Relaxed crystal structures

Ba3CaGeN4 (P-62c), relaxed in r2SCAN:
{"group": "P-62c", "cell": {"a": 7.211, "c": 9.488}, "sites": [["Ba", "6g", 0.336, 0, 0], ["Ca", "2b", 0, 0, 0.25], ["Ge", "2c", "1/3", "2/3", 0.25], ["N", "2a", 0, 0, 0], ["N", "6h", 0.1314, 0.7458, 0.25]]}

Ba3CaGeN4 (Pnna), relaxed in r2SCAN:
{"group": "Pnna", "cell": {"a": 6.288, "b": 11.217, "c": 10.303}, "sites": [["Ba", "4c", 0.25, 0, 0.5786], ["Ba", "8e", 0.1136, 0.3538, 0.5969], ["Ca", "4d", 0.1483, 0.25, 0.25], ["Ge", "4c", 0.25, 0, 0.2596], ["N", "8e", 0.3803, 0.1239, 0.3597], ["N", "8e", 0.0252, 0.0727, 0.1564]]}

Ba3CaGeN4 (P-1), relaxed in r2SCAN:
{"group": "P-1", "cell": {"a": 7.581, "b": 6.235, "c": 10.198, "alpha": 66.21, "beta": 68.03, "gamma": 53.63}, "sites": [["Ba", "2i", 0.2801, 0.2804, -0.1308], ["Ca", "2i", 0.2289, 0.6991, 0.0671], ["Ba", "2i", 0.1575, 0.1571, 0.3182], ["Ba", "2i", 0.69, 0.5554, 0.5504], ["Ge", "2i", 0.8079, 0.0709, 0.2547], ["N", "2i", 0.9487, 0.683, 0.2899], ["N", "2i", 0.7494, 0.1948, 0.4167], ["N", "2i", 1.0232, 0.1599, 0.1018], ["N", "2i", 0.5417, 0.2628, 0.1786]]}

Ba3CaGeN4 (P-1), relaxed in r2SCAN:
{"group": "P-1", "cell": {"a": 7.774, "b": 6.258, "c": 9.781, "alpha": 69.41, "beta": 65.72, "gamma": 58.67}, "sites": [["Ba", "2i", 0.2694, 0.3083, -0.1493], ["Ba", "2i", 0.2321, 0.7062, 0.0853], ["Ba", "2i", 0.1358, 0.1946, 0.3606], ["Ca", "2i", 0.6246, 0.607, 0.5335], ["Ge", "2i", 0.7936, 0.1017, 0.2807], ["N", "2i", 0.8832, 0.7453, 0.3314], ["N", "2i", 0.7303, 0.2408, 0.4505], ["N", "2i", 1.0117, 0.1922, 0.1194], ["N", "2i", 0.5419, 0.2865, 0.2171]]}

Ba3CaGeN4 (P21/c), relaxed in r2SCAN:
{"group": "P2_1/c", "cell": {"a": 10.057, "b": 6.388, "c": 12.07, "beta": 115.54}, "sites": [["Ba", "4e", 0.8691, 0.3747, 0.225], ["Ba", "4e", 0.3225, 0.0923, 0.846], ["Ba", "4e", 0.5388, 0.6036, 0.8702], ["Ca", "4e", 0.0729, 0.2498, 0.0368], ["Ge", "4e", 0.256, 0.8492, 0.0581], ["N", "4e", 0.307, 0.0652, 0.1792], ["N", "4e", 0.4015, 0.7591, 0.0065], ["N", "4e", 0.0992, 0.9703, 0.9109], ["N", "4e", 0.1799, 0.6108, 0.111]]}

Ba3CaGeN4 (P21/c), relaxed in r2SCAN:
{"group": "P2_1/c", "cell": {"a": 10.189, "b": 6.539, "c": 12.344, "beta": 119.68}, "sites": [["Ca", "4e", 0.8825, 0.3453, 0.2332], ["Ba", "4e", 0.3384, 0.0773, 0.8635], ["Ba", "4e", 0.5012, 0.5881, 0.8451], ["Ba", "4e", 0.1016, 0.2639, 0.0324], ["Ge", "4e", 0.2461, 0.8122, 0.0291], ["N", "4e", 0.364, 0.0532, 0.096], ["N", "4e", 0.346, 0.6674, -0.042], ["N", "4e", 0.0577, 0.9058, 0.8773], ["N", "4e", 0.2102, 0.6691, 0.1447]]}

Ba3CaGeN4 (P21/c), relaxed in r2SCAN:
{"group": "P2_1/n", "cell": {"a": 11.259, "b": 9.965, "c": 6.248, "beta": 98.28}, "sites": [["Ba", "4e", 0.1538, 0.0717, 0.5683], ["Ba", "4e", 0.8791, 0.1354, 0.9377], ["Ba", "4e", 0.0046, 0.3651, 0.3018], ["Ca", "4e", 0.1482, 0.363, 0.9041], ["Ge", "4e", 0.2914, 0.1255, 0.1004], ["N", "4e", 0.1212, 0.1496, 0.0706], ["N", "4e", 0.3543, 0.2973, 0.0091], ["N", "4e", 0.356, 0.0771, 0.3884], ["N", "4e", 0.324, 0.9843, 0.9075]]}

Ba3CaGeN4 (P212121), relaxed in r2SCAN:
{"group": "P2_12_12_1", "cell": {"a": 6.308, "b": 11.567, "c": 10.23}, "sites": [["Ba", "4a", 0.9954, 0.1568, 0.5409], ["Ba", "4a", 0.0473, 0.5113, 0.5857], ["Ba", "4a", 0.0375, 0.8347, 0.6186], ["Ca", "4a", 0.9593, 0.3568, 0.2314], ["Ge", "4a", 0.9424, 0.1048, 0.2277], ["N", "4a", 0.1672, 0.043, 0.3333], ["N", "4a", 0.7755, -0.0238, 0.1678], ["N", "4a", 0.0391, 0.1981, 0.0881], ["N", "4a", 0.7611, 0.205, 0.3311]]}

Ba3CaGeN4 (C2), relaxed in r2SCAN:
{"group": "C2", "cell": {"a": 11.219, "b": 6.319, "c": 11.302, "beta": 116.24}, "sites": [["Ba", "4c", 0.3448, 0.826, 1.0205], ["Ba", "4c", 0.321, 0.0336, 0.3246], ["Ba", "4c", 0.34, -0.005, 0.6692], ["Ca", "2a", 0, 0.8495, 0], ["Ca", "2b", 0, 0.0427, 0.5], ["Ge", "4c", 1.0019, -0.0465, 0.7507], ["N", "4c", 0.1317, 0.128, 0.7304], ["N", "4c", 0.0781, 0.703, 0.8556], ["N", "4c", 0.084, 0.1116, 0.1619], ["N", "4c", 0.1323, 0.8723, 0.4197]]}

Ba3CaGeN4 (P1), relaxed in r2SCAN:
{"group": "P1", "cell": {"a": 6.287, "b": 11.608, "c": 7.188, "alpha": 125.32, "beta": 67.24, "gamma": 90.57}, "sites": [["Ba", "1a", 0.704, 0.279, 0.582], ["Ba", "1a", 0.6901, 0.6397, 0.6977], ["Ba", "1a", 0.6637, 0.971, 0.6941], ["Ba", "1a", 0.3015, 0.3654, 0.3533], ["Ba", "1a", 0.3319, 0.0329, 0.4], ["Ba", "1a", 0.3303, 0.6854, 0.2662], ["Ca", "1a", 0.9485, 0.4074, 1.0339], ["Ca", "1a", 0.0624, 0.8818, -0.0347], ["Ge", "1a", 1.0724, 0.1434, 0.9852], ["Ge", "1a", -0.0707, 0.6645, 0.0525], ["N", "1a", 0.1591, 0.1086, 0.1817], ["N", "1a", 0.862, 0.4893, 0.8242], ["N", "1a", 1.1003, 0.954, 0.6987], ["N", "1a", -0.1243, 0.666, 0.3321], ["N", "1a", 0.2984, 0.2316, 0.8706], ["N", "1a", 0.7157, 0.8328, 0.1651], ["N", "1a", 0.7603, 0.2789, 0.1913], ["N", "1a", 0.2465, 0.6683, 0.8897]]}

Ba3CaGeN4 (P213), relaxed in r2SCAN:
{"group": "P2_13", "cell": {"a": 9.315}, "sites": [["Ba", "12b", 0.2909, 0.944, 0.0862], ["Ca", "4a", 0.3153, 0.3153, 0.3153], ["Ge", "4a", 0.9521, 0.9521, 0.9521], ["N", "4a", 0.168, 0.168, 0.168], ["N", "12b", 0.0555, 0.7985, 1.0129]]}

Ba3CaGeN4 (P-1), relaxed in r2SCAN:
{"group": "P-1", "cell": {"a": 7.437, "b": 6.203, "c": 10.188, "alpha": 70.42, "beta": 66.13, "gamma": 61.6}, "sites": [["Ca", "2i", 0.1357, 0.4077, 0.8288], ["Ba", "2i", 0.2841, 0.8003, 0.0329], ["Ba", "2i", 0.2099, 0.03, 0.3546], ["Ba", "2i", 0.6788, 0.6176, 0.5312], ["Ge", "2i", 0.828, 0.0714, 0.2617], ["N", "2i", 1.0354, 0.7521, 0.3176], ["N", "2i", 0.7538, 0.2906, 0.3846], ["N", "2i", 0.9629, 0.2308, 0.072], ["N", "2i", 0.6009, 0.0146, 0.2575]]}

Ba3CaGeN4 (P21/c), relaxed in r2SCAN:
{"group": "P2_1/n", "cell": {"a": 6.341, "b": 11.538, "c": 10.244, "beta": 83.72}, "sites": [["Ba", "4e", 0.1856, 0.2343, 0.9287], ["Ba", "4e", 0.2886, 0.9245, 0.9273], ["Ba", "4e", 0.2617, 0.5522, 0.9092], ["Ca", "4e", 0.7062, 0.2705, 0.7477], ["Ge", "4e", 0.7082, 0.0172, 0.7328], ["N", "4e", 0.9153, 0.9505, 0.8342], ["N", "4e", 0.5531, 0.8922, 0.6639], ["N", "4e", 0.8191, 0.1187, 0.5945], ["N", "4e", 0.5086, 0.1106, 0.8406]]}

Ba3CaGeN4 (Cc), relaxed in r2SCAN:
{"group": "Cc", "cell": {"a": 9.493, "b": 11.48, "c": 6.885, "beta": 91.98}, "sites": [["Ba", "4a", 0, 0.0587, 0], ["Ba", "4a", 0.1316, 0.4045, 0.2795], ["Ba", "4a", 0.3172, 0.1054, 0.3384], ["Ca", "4a", 0.2975, 0.2778, 0.8502], ["Ge", "4a", 0.0565, 0.211, 0.6006], ["N", "4a", 0.0432, 0.1829, 0.3241], ["N", "4a", 0.1074, 0.3668, 0.6674], ["N", "4a", 0.1981, 0.1055, 0.7117], ["N", "4a", 0.3733, 0.329, 0.1814]]}
